Relaxed structures from a DFT study of an adlayer of acac on Sc/Si-terminated ScSi(010) (axes c < a < b)

They can include metastable forms and reference structures, such as a clean host or a free molecule. Learned potentials proposed many of the starting structures, and made any amorphous part.

A slab (C10H14O4Sc44Si44), relaxed in rev-vdW-DF2 with the first 44 atoms held:
116
Lattice="13.552 0 0 -4.034 11.804 0 0 0 27.5" pbc="T T F"
Sc 0.741 0.536 6
Sc 8.998 1.61 6
Sc 3.703 2.683 6
Sc 11.96 3.756 6
Sc 6.666 4.829 6
Sc 1.371 5.902 6
Sc 9.628 6.975 6
Sc 4.334 8.048 6
Sc -0.961 9.121 6
Sc 7.296 10.194 6
Sc 2.001 11.267 6
Si 3.388 0 6.562
Si 11.645 1.073 6.562
Si 6.35 2.146 6.562
Si 1.056 3.219 6.562
Si 9.313 4.292 6.562
Si 4.018 5.365 6.562
Si -1.276 6.439 6.562
Si 6.981 7.512 6.562
Si 1.686 8.585 6.562
Si 9.943 9.658 6.562
Si 4.649 10.731 6.562
Si 10.164 0 8.182
Si 4.869 1.073 8.182
Si -0.425 2.146 8.182
Si 7.832 3.219 8.182
Si 2.537 4.292 8.182
Si 10.794 5.365 8.182
Si 5.5 6.439 8.182
Si 0.205 7.512 8.182
Si 8.462 8.585 8.182
Si 3.167 9.658 8.182
Si -2.127 10.731 8.182
Sc 7.517 0.536 8.744
Sc 2.222 1.61 8.744
Sc 10.479 2.683 8.744
Sc 5.184 3.756 8.744
Sc -0.11 4.829 8.744
Sc 8.147 5.902 8.744
Sc 2.852 6.975 8.744
Sc -2.442 8.048 8.744
Sc 5.815 9.121 8.744
Sc 0.52 10.194 8.744
Sc 8.777 11.267 8.744
Sc 4.87 1.072 10.938
Sc -0.423 2.146 10.938
Sc 7.831 3.217 10.943
Sc 2.539 4.293 10.943
Sc 10.794 5.363 10.938
Sc 5.5 6.438 10.938
Sc 0.207 7.512 10.942
Sc 8.459 8.584 10.929
Sc 3.168 9.657 10.939
Sc -2.124 10.73 10.929
Sc 6.129 11.802 10.942
Si 7.525 0.54 11.492
Si 2.222 1.612 11.506
Si 10.48 2.681 11.509
Si 5.185 3.755 11.496
Si -0.11 4.829 11.509
Si 8.148 5.898 11.506
Si 2.845 6.97 11.492
Si -2.442 8.044 11.505
Si 5.817 9.123 11.494
Si 0.519 10.191 11.495
Si 8.778 11.269 11.505
Si 0.758 0.515 13.122
Si 9 1.609 13.146
Si 11.961 3.755 13.078
Si 1.371 5.901 13.146
Si 9.612 6.994 13.123
Si 3.705 2.679 13.159
Si 6.666 4.83 13.16
Si 4.33 8.048 13.164
Si -0.963 9.116 13.154
Si 7.298 10.197 13.153
Si 2.006 11.265 13.164
Sc 6.353 2.143 13.571
Sc 4.018 5.366 13.571
Sc 6.979 7.521 13.567
Sc 1.685 8.581 13.572
Sc 9.944 9.657 13.569
Sc 4.651 10.733 13.572
Sc -0.643 11.793 13.567
Sc 11.679 1.096 13.744
Sc 1.025 3.197 13.743
Sc 9.346 4.312 13.744
Sc -1.308 6.413 13.745
O 11.896 1.331 15.714
O 0.731 3.063 15.713
O 9.638 4.446 15.715
O -1.524 6.18 15.715
C 12.016 1.522 16.978
C 0.513 3.01 16.977
C 9.796 4.584 16.982
C -1.705 6.072 16.983
H 1.639 4.768 17.449
H 9.996 0.996 17.452
H 8.646 2.861 17.527
H 0.289 6.633 17.528
C -0.541 2.307 17.584
C 10.822 5.327 17.59
H 2.495 3.249 17.743
H 7.777 4.394 17.66
H -0.901 7.934 17.663
H 7.14 11.514 17.745
C 11.01 0.797 17.834
C 1.513 3.743 17.832
C 8.754 3.912 17.837
C -0.744 6.856 17.838
H -0.587 2.37 18.672
H 10.815 5.337 18.68
H 11.067 1.081 18.893
H 1.226 3.778 18.891
H 8.985 3.958 18.908
H -0.86 6.648 18.909

A slab (C15H21O6Sc44Si44), relaxed in rev-vdW-DF2 with the first 44 atoms held:
130
Lattice="13.552 0 0 -4.034 11.804 0 0 0 27.5" pbc="T T F"
Sc 0.741 0.536 6
Sc 8.998 1.61 6
Sc 3.703 2.683 6
Sc 11.96 3.756 6
Sc 6.666 4.829 6
Sc 1.371 5.902 6
Sc 9.628 6.975 6
Sc 4.334 8.048 6
Sc -0.961 9.121 6
Sc 7.296 10.194 6
Sc 2.001 11.267 6
Si 3.388 0 6.562
Si 11.645 1.073 6.562
Si 6.35 2.146 6.562
Si 1.056 3.219 6.562
Si 9.313 4.292 6.562
Si 4.018 5.365 6.562
Si -1.276 6.439 6.562
Si 6.981 7.512 6.562
Si 1.686 8.585 6.562
Si 9.943 9.658 6.562
Si 4.649 10.731 6.562
Si 10.164 0 8.182
Si 4.869 1.073 8.182
Si -0.425 2.146 8.182
Si 7.832 3.219 8.182
Si 2.537 4.292 8.182
Si 10.794 5.365 8.182
Si 5.5 6.439 8.182
Si 0.205 7.512 8.182
Si 8.462 8.585 8.182
Si 3.167 9.658 8.182
Si -2.127 10.731 8.182
Sc 7.517 0.536 8.744
Sc 2.222 1.61 8.744
Sc 10.479 2.683 8.744
Sc 5.184 3.756 8.744
Sc -0.11 4.829 8.744
Sc 8.147 5.902 8.744
Sc 2.852 6.975 8.744
Sc -2.442 8.048 8.744
Sc 5.815 9.121 8.744
Sc 0.52 10.194 8.744
Sc 8.777 11.267 8.744
Sc 4.871 1.074 10.945
Sc -0.421 2.147 10.943
Sc 7.83 3.216 10.937
Sc 2.535 4.292 10.939
Sc 10.798 5.364 10.934
Sc 5.497 6.438 10.934
Sc 0.207 7.512 10.938
Sc 8.467 8.584 10.937
Sc 3.165 9.656 10.942
Sc -2.127 10.729 10.946
Sc 6.132 11.802 10.931
Si 7.517 0.531 11.505
Si 2.22 1.606 11.497
Si 10.483 2.68 11.502
Si 5.186 3.755 11.499
Si -0.115 4.826 11.493
Si 8.15 5.9 11.502
Si 2.857 6.979 11.493
Si -2.443 8.046 11.501
Si 5.816 9.118 11.501
Si 0.522 10.198 11.496
Si 8.782 11.267 11.506
Si 8.996 1.612 13.07
Si 11.958 3.751 13.146
Si 6.65 4.855 13.101
Si 9.64 6.95 13.11
Si 4.334 8.057 13.145
Si 7.296 10.194 13.07
Si 0.738 0.531 13.155
Si 3.704 2.689 13.165
Si 1.371 5.903 13.166
Si -0.961 9.119 13.16
Si 2.003 11.275 13.153
Sc 3.388 0 13.575
Sc 1.055 3.218 13.572
Sc 4.017 5.378 13.569
Sc -1.276 6.43 13.571
Sc 1.687 8.588 13.571
Sc 11.608 1.049 13.733
Sc 6.384 2.185 13.738
Sc 9.283 4.272 13.726
Sc 7.005 7.535 13.726
Sc 9.909 9.621 13.742
Sc 4.683 10.76 13.733
O 11.322 0.91 15.728
O 6.621 2.426 15.734
O 9.018 4.137 15.722
O 7.207 7.767 15.719
O 9.586 9.471 15.734
O 4.899 10.99 15.73
H 9.3 6.562 16.744
H 0.298 0.087 16.784
C 10.745 1.356 16.785
H 4.25 3.001 16.773
C 6.382 3.135 16.78
H 11.512 3.339 16.777
C 8.446 4.609 16.77
H 4.829 8.328 16.761
C 6.952 8.454 16.775
C 9.006 9.925 16.786
H 2.533 11.591 16.771
C 4.657 11.682 16.784
C 9.535 0.871 17.309
C 7.223 4.14 17.289
C 7.788 9.451 17.303
C 11.45 2.492 17.48
C 5.081 2.837 17.482
C 9.169 5.734 17.46
C 5.655 8.124 17.464
C 9.722 11.048 17.489
C 3.354 11.379 17.477
H 12.482 2.193 17.722
H 5.629 7.045 17.689
H 3.305 10.306 17.72
H -2.81 10.724 17.749
H 5.049 1.772 17.761
H 10.174 5.395 17.757
H 9.175 1.371 18.208
H 6.872 4.638 18.193
H 7.425 9.95 18.201
H 8.637 6.105 18.346
H 7.245 0.165 18.391
H 10.937 2.814 18.395
H 4.926 3.453 18.376
H 5.503 8.699 18.385
H 9.201 11.384 18.395

A slab (C15H21O6Sc44Si44), relaxed in rev-vdW-DF2 with the first 44 atoms held:
130
Lattice="13.552 0 0 -4.034 11.804 0 0 0 27.5" pbc="T T F"
Sc 0.741 0.536 6
Sc 8.998 1.61 6
Sc 3.703 2.683 6
Sc 11.96 3.756 6
Sc 6.666 4.829 6
Sc 1.371 5.902 6
Sc 9.628 6.975 6
Sc 4.334 8.048 6
Sc -0.961 9.121 6
Sc 7.296 10.194 6
Sc 2.001 11.267 6
Si 3.388 0 6.562
Si 11.645 1.073 6.562
Si 6.35 2.146 6.562
Si 1.056 3.219 6.562
Si 9.313 4.292 6.562
Si 4.018 5.365 6.562
Si -1.276 6.439 6.562
Si 6.981 7.512 6.562
Si 1.686 8.585 6.562
Si 9.943 9.658 6.562
Si 4.649 10.731 6.562
Si 10.164 0 8.182
Si 4.869 1.073 8.182
Si -0.425 2.146 8.182
Si 7.832 3.219 8.182
Si 2.537 4.292 8.182
Si 10.794 5.365 8.182
Si 5.5 6.439 8.182
Si 0.205 7.512 8.182
Si 8.462 8.585 8.182
Si 3.167 9.658 8.182
Si -2.127 10.731 8.182
Sc 7.517 0.536 8.744
Sc 2.222 1.61 8.744
Sc 10.479 2.683 8.744
Sc 5.184 3.756 8.744
Sc -0.11 4.829 8.744
Sc 8.147 5.902 8.744
Sc 2.852 6.975 8.744
Sc -2.442 8.048 8.744
Sc 5.815 9.121 8.744
Sc 0.52 10.194 8.744
Sc 8.777 11.267 8.744
Sc 10.165 -0.001 10.931
Sc 4.871 1.075 10.946
Sc -0.422 2.148 10.943
Sc 7.83 3.218 10.937
Sc 2.535 4.293 10.939
Sc 10.798 5.365 10.934
Sc 5.497 6.44 10.934
Sc 0.207 7.514 10.938
Sc 8.466 8.586 10.937
Sc 3.165 9.658 10.943
Sc -2.128 10.731 10.946
Si 7.516 0.534 11.506
Si 2.22 1.608 11.497
Si 10.483 2.682 11.502
Si 5.186 3.757 11.5
Si -0.116 4.828 11.493
Si 8.149 5.902 11.502
Si 2.857 6.981 11.493
Si -2.444 8.048 11.502
Si 5.815 9.12 11.502
Si 0.522 10.2 11.496
Si 8.781 11.268 11.507
Si 8.995 1.615 13.071
Si 11.958 3.753 13.145
Si 6.649 4.857 13.101
Si 9.639 6.953 13.11
Si 4.333 8.06 13.146
Si 7.295 10.197 13.071
Si 0.737 0.533 13.155
Si 3.704 2.691 13.164
Si 1.37 5.905 13.165
Si -0.962 9.121 13.16
Si 2.002 11.277 13.154
Sc 3.387 0.002 13.576
Sc 1.054 3.22 13.571
Sc 4.016 5.381 13.568
Sc -1.277 6.432 13.571
Sc 1.686 8.59 13.571
Sc 11.608 1.052 13.734
Sc 6.383 2.188 13.74
Sc 9.283 4.275 13.726
Sc 7.004 7.538 13.728
Sc 9.908 9.624 13.744
Sc 4.682 10.764 13.736
O 11.327 0.919 15.73
O 6.618 2.442 15.736
O 9.02 4.146 15.723
O 7.198 7.774 15.722
O 9.583 9.473 15.737
O 4.896 11.006 15.733
H 9.32 6.572 16.726
H 0.303 0.089 16.782
C 10.75 1.37 16.786
H 4.247 3.008 16.768
C 6.378 3.157 16.778
H 11.524 3.351 16.774
C 8.444 4.628 16.765
H 4.819 8.354 16.756
C 6.942 8.465 16.774
C 9.001 9.931 16.787
H 2.532 11.611 16.766
C 4.656 11.702 16.785
C 9.537 0.89 17.308
C 7.219 4.163 17.283
C 7.78 9.46 17.301
C 11.456 2.505 17.479
C 5.077 2.863 17.481
C 9.166 5.757 17.452
C 5.642 8.143 17.461
C 9.717 11.053 17.49
C 3.351 11.407 17.476
H 12.486 2.204 17.726
H 5.607 7.064 17.685
H 3.301 10.337 17.732
H 5.05 1.803 17.781
H 10.162 5.411 17.774
H -2.818 10.726 17.759
H 9.177 1.394 18.205
H 6.866 4.669 18.182
H 7.416 9.964 18.197
H 8.621 6.146 18.321
H 7.239 0.203 18.384
H 10.942 2.831 18.392
H 4.916 3.493 18.365
H 5.492 8.719 18.382
H 9.192 11.395 18.39

A slab (C15H21O6Sc44Si44), relaxed in rev-vdW-DF2 with the first 44 atoms held:
130
Lattice="13.552 0 0 -4.034 11.804 0 0 0 27.5" pbc="T T F"
Sc 0.741 0.536 6
Sc 8.998 1.61 6
Sc 3.703 2.683 6
Sc 11.96 3.756 6
Sc 6.666 4.829 6
Sc 1.371 5.902 6
Sc 9.628 6.975 6
Sc 4.334 8.048 6
Sc -0.961 9.121 6
Sc 7.296 10.194 6
Sc 2.001 11.267 6
Si 3.388 0 6.562
Si 11.645 1.073 6.562
Si 6.35 2.146 6.562
Si 1.056 3.219 6.562
Si 9.313 4.292 6.562
Si 4.018 5.365 6.562
Si -1.276 6.439 6.562
Si 6.981 7.512 6.562
Si 1.686 8.585 6.562
Si 9.943 9.658 6.562
Si 4.649 10.731 6.562
Si 10.164 0 8.182
Si 4.869 1.073 8.182
Si -0.425 2.146 8.182
Si 7.832 3.219 8.182
Si 2.537 4.292 8.182
Si 10.794 5.365 8.182
Si 5.5 6.439 8.182
Si 0.205 7.512 8.182
Si 8.462 8.585 8.182
Si 3.167 9.658 8.182
Si -2.127 10.731 8.182
Sc 7.517 0.536 8.744
Sc 2.222 1.61 8.744
Sc 10.479 2.683 8.744
Sc 5.184 3.756 8.744
Sc -0.11 4.829 8.744
Sc 8.147 5.902 8.744
Sc 2.852 6.975 8.744
Sc -2.442 8.048 8.744
Sc 5.815 9.121 8.744
Sc 0.52 10.194 8.744
Sc 8.777 11.267 8.744
Sc 4.867 1.072 10.934
Sc -0.423 2.147 10.938
Sc 7.836 3.219 10.937
Sc 2.535 4.291 10.942
Sc 10.794 5.364 10.946
Sc 5.502 6.436 10.931
Sc 0.207 7.512 10.945
Sc 8.466 8.585 10.943
Sc 3.166 9.655 10.937
Sc -2.129 10.73 10.939
Sc 6.134 11.802 10.934
Si 7.519 0.534 11.502
Si 2.227 1.613 11.493
Si 10.478 2.68 11.501
Si 5.185 3.753 11.502
Si -0.108 4.833 11.496
Si 8.152 5.901 11.506
Si 2.852 6.97 11.505
Si -2.444 8.045 11.497
Si 5.819 9.118 11.502
Si 0.522 10.193 11.499
Si 8.772 11.264 11.494
Si 9.01 1.585 13.11
Si 3.704 2.691 13.145
Si 6.666 4.829 13.07
Si 4.332 8.051 13.071
Si 7.293 10.189 13.146
Si 1.986 11.293 13.101
Si 0.74 0.537 13.165
Si 11.961 3.753 13.16
Si 1.372 5.909 13.153
Si 9.626 6.969 13.155
Si -0.96 9.127 13.165
Sc 3.386 0.013 13.569
Sc 11.645 1.065 13.571
Sc 1.056 3.222 13.571
Sc -1.276 6.438 13.576
Sc 9.942 9.657 13.572
Sc 6.375 2.17 13.727
Sc 9.278 4.256 13.743
Sc 4.053 5.394 13.734
Sc 6.943 7.488 13.734
Sc 1.72 8.623 13.738
Sc 4.618 10.711 13.726
O 6.575 2.402 15.72
O 8.955 4.106 15.735
O 4.267 5.623 15.73
O 6.655 7.349 15.729
O 1.957 8.865 15.735
O 4.352 10.577 15.723
H 8.671 1.198 16.745
H 4.2 2.958 16.768
C 6.323 3.086 16.777
C 8.376 4.559 16.788
H 1.901 6.218 16.775
C 4.026 6.313 16.787
H 9.184 6.526 16.787
C 6.078 7.793 16.787
H -0.416 9.43 16.772
C 1.716 9.575 16.78
H 6.842 9.777 16.781
C 3.779 11.05 16.77
C 7.159 4.083 17.306
C 4.869 7.306 17.312
C 2.556 10.581 17.288
C 8.536 0.371 17.462
C 5.028 2.754 17.469
C 9.092 5.682 17.491
C 2.724 6.007 17.48
C 6.782 8.929 17.483
C 0.416 9.275 17.482
H 5.003 1.675 17.693
H 2.677 4.933 17.721
H 10.113 5.359 17.75
H 7.815 8.631 17.723
H 9.54 0.03 17.762
H 0.389 8.211 17.768
H 6.797 4.581 18.205
H 4.51 7.804 18.212
H 2.205 11.079 18.192
H 8.002 0.744 18.345
H 4.877 3.328 18.391
H 8.572 6.016 18.397
H 2.581 6.595 18.395
H 6.27 9.249 18.399
H 0.257 9.895 18.373

A slab (C15H21O6Sc44Si44), relaxed in rev-vdW-DF2 with the first 44 atoms held:
130
Lattice="13.552 0 0 -4.034 11.804 0 0 0 27.5" pbc="T T F"
Sc 0.741 0.536 6
Sc 8.998 1.61 6
Sc 3.703 2.683 6
Sc 11.96 3.756 6
Sc 6.666 4.829 6
Sc 1.371 5.902 6
Sc 9.628 6.975 6
Sc 4.334 8.048 6
Sc -0.961 9.121 6
Sc 7.296 10.194 6
Sc 2.001 11.267 6
Si 3.388 0 6.562
Si 11.645 1.073 6.562
Si 6.35 2.146 6.562
Si 1.056 3.219 6.562
Si 9.313 4.292 6.562
Si 4.018 5.365 6.562
Si -1.276 6.439 6.562
Si 6.981 7.512 6.562
Si 1.686 8.585 6.562
Si 9.943 9.658 6.562
Si 4.649 10.731 6.562
Si 10.164 0 8.182
Si 4.869 1.073 8.182
Si -0.425 2.146 8.182
Si 7.832 3.219 8.182
Si 2.537 4.292 8.182
Si 10.794 5.365 8.182
Si 5.5 6.439 8.182
Si 0.205 7.512 8.182
Si 8.462 8.585 8.182
Si 3.167 9.658 8.182
Si -2.127 10.731 8.182
Sc 7.517 0.536 8.744
Sc 2.222 1.61 8.744
Sc 10.479 2.683 8.744
Sc 5.184 3.756 8.744
Sc -0.11 4.829 8.744
Sc 8.147 5.902 8.744
Sc 2.852 6.975 8.744
Sc -2.442 8.048 8.744
Sc 5.815 9.121 8.744
Sc 0.52 10.194 8.744
Sc 8.777 11.267 8.744
Sc 4.869 1.072 10.946
Sc -0.423 2.144 10.931
Sc 7.833 3.22 10.945
Sc 2.541 4.293 10.943
Sc 10.792 5.363 10.937
Sc 5.497 6.438 10.939
Sc 0.209 7.51 10.934
Sc 8.459 8.584 10.934
Sc 3.17 9.659 10.938
Sc -2.123 10.73 10.937
Sc 6.128 11.803 10.942
Si 7.519 0.54 11.496
Si 2.227 1.609 11.506
Si 10.479 2.678 11.505
Si 5.183 3.752 11.497
Si -0.106 4.826 11.502
Si 8.149 5.901 11.499
Si 2.847 6.972 11.493
Si -2.44 8.046 11.502
Si 5.82 9.125 11.493
Si 0.519 10.192 11.501
Si 8.778 11.265 11.502
Si 0.741 0.537 13.07
Si 11.958 3.759 13.071
Si 1.369 5.897 13.146
Si 9.613 7.001 13.101
Si -0.949 9.097 13.11
Si 7.297 10.203 13.145
Si 8.999 1.617 13.153
Si 3.7 2.677 13.155
Si 6.667 4.835 13.164
Si 4.333 8.049 13.165
Si 2.002 11.265 13.16
Sc 6.35 2.146 13.575
Sc 4.017 5.365 13.572
Sc 6.979 7.525 13.569
Sc 1.686 8.577 13.571
Sc 4.649 10.734 13.571
Sc 11.679 1.102 13.734
Sc 1.018 3.196 13.734
Sc 9.346 4.331 13.739
Sc -1.306 6.418 13.726
Sc 9.968 9.682 13.727
Sc -0.68 11.768 13.742
O 11.893 1.333 15.731
O 0.731 3.057 15.729
O 9.583 4.574 15.735
O -1.572 6.285 15.722
O -3.384 9.916 15.721
O -1.003 11.617 15.735
H -1.288 8.711 16.745
C 2.452 0.268 16.787
H 9.528 1.932 16.773
C 11.652 2.025 16.786
H 3.263 2.234 16.785
C 0.155 3.502 16.786
H 7.212 5.144 16.774
C 9.344 5.284 16.78
H 0.92 5.486 16.778
C -2.144 6.758 16.77
H 7.792 10.477 16.766
C 9.915 10.602 16.777
C 12.497 3.017 17.311
C 10.185 6.289 17.289
C -2.8 11.598 17.304
C 3.169 1.391 17.49
C 10.349 1.721 17.479
C 0.859 4.638 17.481
C 8.044 4.985 17.483
C -1.422 7.883 17.462
C 8.619 10.272 17.468
H 10.301 0.648 17.723
H 4.189 1.066 17.749
H 1.891 4.339 17.723
H 8.593 9.194 17.693
H 8.014 3.921 17.766
H -0.417 7.543 17.76
H 0.872 0.293 18.203
H 12.137 3.517 18.21
H 9.834 6.787 18.193
H -1.955 8.255 18.345
H 2.649 1.726 18.396
H 10.206 2.311 18.392
H 0.347 4.96 18.397
H 7.887 5.603 18.376
H 8.468 10.848 18.389

A slab (C20H28O8Sc44Si44), relaxed in rev-vdW-DF2 with the first 44 atoms held:
144
Lattice="13.552 0 0 -4.034 11.804 0 0 0 27.5" pbc="T T F"
Sc 0.741 0.536 6
Sc 8.998 1.61 6
Sc 3.703 2.683 6
Sc 11.96 3.756 6
Sc 6.666 4.829 6
Sc 1.371 5.902 6
Sc 9.628 6.975 6
Sc 4.334 8.048 6
Sc -0.961 9.121 6
Sc 7.296 10.194 6
Sc 2.001 11.267 6
Si 3.388 0 6.562
Si 11.645 1.073 6.562
Si 6.35 2.146 6.562
Si 1.056 3.219 6.562
Si 9.313 4.292 6.562
Si 4.018 5.365 6.562
Si -1.276 6.439 6.562
Si 6.981 7.512 6.562
Si 1.686 8.585 6.562
Si 9.943 9.658 6.562
Si 4.649 10.731 6.562
Si 10.164 0 8.182
Si 4.869 1.073 8.182
Si -0.425 2.146 8.182
Si 7.832 3.219 8.182
Si 2.537 4.292 8.182
Si 10.794 5.365 8.182
Si 5.5 6.439 8.182
Si 0.205 7.512 8.182
Si 8.462 8.585 8.182
Si 3.167 9.658 8.182
Si -2.127 10.731 8.182
Sc 7.517 0.536 8.744
Sc 2.222 1.61 8.744
Sc 10.479 2.683 8.744
Sc 5.184 3.756 8.744
Sc -0.11 4.829 8.744
Sc 8.147 5.902 8.744
Sc 2.852 6.975 8.744
Sc -2.442 8.048 8.744
Sc 5.815 9.121 8.744
Sc 0.52 10.194 8.744
Sc 8.777 11.267 8.744
Sc 4.885 1.07 10.932
Sc -0.421 2.144 10.939
Sc 7.841 3.209 10.941
Sc 2.534 4.294 10.95
Sc 10.791 5.356 10.941
Sc 5.497 6.431 10.932
Sc 0.201 7.512 10.944
Sc 8.454 8.571 10.942
Sc 3.157 9.655 10.939
Sc -2.13 10.723 10.934
Sc 6.129 11.799 10.935
Si 7.529 0.528 11.516
Si 2.253 1.625 11.451
Si 10.488 2.665 11.509
Si 5.183 3.747 11.5
Si -0.109 4.826 11.51
Si 8.152 5.894 11.505
Si 2.844 6.967 11.504
Si -2.452 8.042 11.51
Si 5.81 9.118 11.49
Si 0.513 10.193 11.505
Si 8.766 11.251 11.503
Si 0.787 0.54 12.999
Si 9.044 1.574 13.132
Si 3.697 2.683 13.131
Si 11.94 3.756 13.119
Si 6.663 4.823 13.066
Si 9.618 6.973 13.149
Si 4.326 8.046 13.068
Si -0.968 9.123 13.149
Si 7.261 10.183 13.117
Si 1.976 11.288 13.108
Si 1.37 5.897 13.152
Sc 3.373 0.015 13.601
Sc -1.282 6.431 13.579
Sc 11.732 1.042 13.697
Sc 6.383 2.162 13.727
Sc 9.273 4.261 13.746
Sc 4.052 5.386 13.738
Sc 6.937 7.483 13.735
Sc 1.707 8.608 13.741
Sc 4.61 10.703 13.741
Sc 1.029 3.188 13.769
Sc 9.907 9.697 13.751
H 2.23 1.01 15.576
O 6.579 2.365 15.72
O 0.54 2.644 15.663
O 8.92 4.111 15.733
O 4.287 5.584 15.728
O 6.643 7.316 15.72
O 1.949 8.805 15.737
O 9.802 10.155 15.726
O 4.313 10.558 15.731
H -1.435 11.013 15.823
C -3.532 11.457 15.757
C 12.966 0.568 16.035
C 1.931 0.06 16.065
C -0.497 1.964 16.113
H 11.7 3.638 16.202
H 12.049 0.092 16.407
H 8.623 1.136 16.825
C 11.992 2.769 16.813
H 4.204 2.865 16.811
C 6.327 3.019 16.796
C 8.352 4.53 16.806
C 4.068 6.225 16.818
H 9.136 6.51 16.827
C 6.096 7.734 16.803
C 1.725 9.46 16.82
H 6.697 9.764 16.819
C 3.755 10.979 16.808
H 1.946 6.13 16.863
H -0.388 9.105 16.877
H 11.095 2.177 17.041
H 2.045 0.246 17.151
C 7.155 4.017 17.335
C 2.555 10.469 17.34
C 4.913 7.211 17.355
C 8.507 0.29 17.522
C 5.045 2.647 17.491
C 9.057 5.654 17.518
C 2.788 5.872 17.528
C 6.791 8.884 17.479
H 7.868 8.679 17.566
C 0.472 9.072 17.566
H 5.037 1.56 17.675
H 2.738 4.784 17.69
H 12.41 3.152 17.761
H 10.084 5.342 17.769
H 5.483 11.755 17.804
H 0.562 8.027 17.907
H 6.8 4.487 18.252
H 4.577 7.674 18.282
H 2.22 10.924 18.273
H 7.979 0.633 18.421
H 4.9 3.185 18.437
H 8.538 5.969 18.432
H 0.275 9.714 18.434
H 2.674 6.395 18.486
H 6.366 9.119 18.463

A slab (C20H28O8Sc44Si44), relaxed in rev-vdW-DF2 with the first 44 atoms held:
144
Lattice="13.552 0 0 -4.034 11.804 0 0 0 27.5" pbc="T T F"
Sc 0.741 0.536 6
Sc 8.998 1.61 6
Sc 3.703 2.683 6
Sc 11.96 3.756 6
Sc 6.666 4.829 6
Sc 1.371 5.902 6
Sc 9.628 6.975 6
Sc 4.334 8.048 6
Sc -0.961 9.121 6
Sc 7.296 10.194 6
Sc 2.001 11.267 6
Si 3.388 0 6.562
Si 11.645 1.073 6.562
Si 6.35 2.146 6.562
Si 1.056 3.219 6.562
Si 9.313 4.292 6.562
Si 4.018 5.365 6.562
Si -1.276 6.439 6.562
Si 6.981 7.512 6.562
Si 1.686 8.585 6.562
Si 9.943 9.658 6.562
Si 4.649 10.731 6.562
Si 10.164 0 8.182
Si 4.869 1.073 8.182
Si -0.425 2.146 8.182
Si 7.832 3.219 8.182
Si 2.537 4.292 8.182
Si 10.794 5.365 8.182
Si 5.5 6.439 8.182
Si 0.205 7.512 8.182
Si 8.462 8.585 8.182
Si 3.167 9.658 8.182
Si -2.127 10.731 8.182
Sc 7.517 0.536 8.744
Sc 2.222 1.61 8.744
Sc 10.479 2.683 8.744
Sc 5.184 3.756 8.744
Sc -0.11 4.829 8.744
Sc 8.147 5.902 8.744
Sc 2.852 6.975 8.744
Sc -2.442 8.048 8.744
Sc 5.815 9.121 8.744
Sc 0.52 10.194 8.744
Sc 8.777 11.267 8.744
Sc 4.882 1.072 10.932
Sc -0.424 2.145 10.939
Sc 7.838 3.211 10.941
Sc 2.531 4.296 10.95
Sc 10.788 5.357 10.941
Sc 5.495 6.433 10.932
Sc 0.197 7.514 10.943
Sc 8.45 8.572 10.942
Sc 3.154 9.656 10.938
Sc -2.133 10.724 10.934
Sc 6.126 11.8 10.935
Si 7.526 0.53 11.515
Si 2.25 1.627 11.451
Si 10.485 2.667 11.508
Si 5.18 3.749 11.5
Si -0.113 4.827 11.51
Si 8.149 5.896 11.505
Si 2.841 6.969 11.503
Si -2.456 8.043 11.51
Si 5.807 9.119 11.49
Si 0.509 10.194 11.504
Si 8.763 11.252 11.504
Si 0.784 0.542 12.999
Si 9.04 1.576 13.132
Si 3.693 2.686 13.131
Si 11.937 3.758 13.118
Si 6.659 4.826 13.066
Si 4.321 8.05 13.067
Si -0.972 9.125 13.149
Si 7.257 10.185 13.118
Si 1.972 11.291 13.106
Si 1.366 5.9 13.151
Si 9.614 6.975 13.15
Sc 3.37 0.017 13.6
Sc -1.286 6.433 13.578
Sc 11.729 1.044 13.696
Sc 6.379 2.165 13.726
Sc 9.269 4.263 13.746
Sc 4.046 5.39 13.736
Sc 6.932 7.486 13.735
Sc 1.702 8.612 13.738
Sc 4.605 10.706 13.74
Sc 1.024 3.19 13.769
Sc 9.903 9.7 13.751
H 2.219 1.015 15.573
O 6.567 2.378 15.718
O 0.528 2.646 15.661
O 8.916 4.115 15.735
O 4.256 5.588 15.728
O 6.61 7.324 15.719
O 1.928 8.816 15.736
O 9.794 10.157 15.726
O 4.29 10.57 15.73
H -1.444 11.018 15.822
C -3.541 11.46 15.756
C 12.956 0.569 16.036
C 1.922 0.065 16.063
C -0.507 1.966 16.114
H 11.691 3.641 16.21
H 12.041 0.092 16.409
H 8.614 1.159 16.783
C 11.982 2.769 16.816
H 4.176 2.92 16.759
C 6.299 3.058 16.775
C 8.332 4.559 16.789
H 1.895 6.189 16.816
C 4.018 6.253 16.801
H 9.142 6.53 16.784
C 6.051 7.757 16.79
H -0.424 9.106 16.826
C 1.683 9.497 16.798
H 6.666 9.783 16.79
C 3.715 11.014 16.789
H 11.085 2.176 17.043
H 2.037 0.252 17.148
C 7.122 4.064 17.307
C 4.858 7.245 17.333
C 2.504 10.519 17.308
C 8.463 0.331 17.497
C 5.004 2.707 17.457
C 9.032 5.692 17.492
C 2.724 5.92 17.494
C 6.742 8.912 17.463
C 0.421 9.123 17.535
H 7.816 8.698 17.573
H 4.984 1.623 17.659
H 2.657 4.834 17.659
H 12.4 3.147 17.767
H 10.046 5.372 17.779
H 5.425 11.787 17.817
H 0.521 8.099 17.93
H 6.752 4.556 18.206
H 4.509 7.726 18.247
H 2.153 10.995 18.225
H 7.915 0.704 18.371
H 4.848 3.263 18.39
H 8.493 6.036 18.384
H 2.603 6.45 18.448
H 6.301 9.164 18.436
H 0.193 9.803 18.365
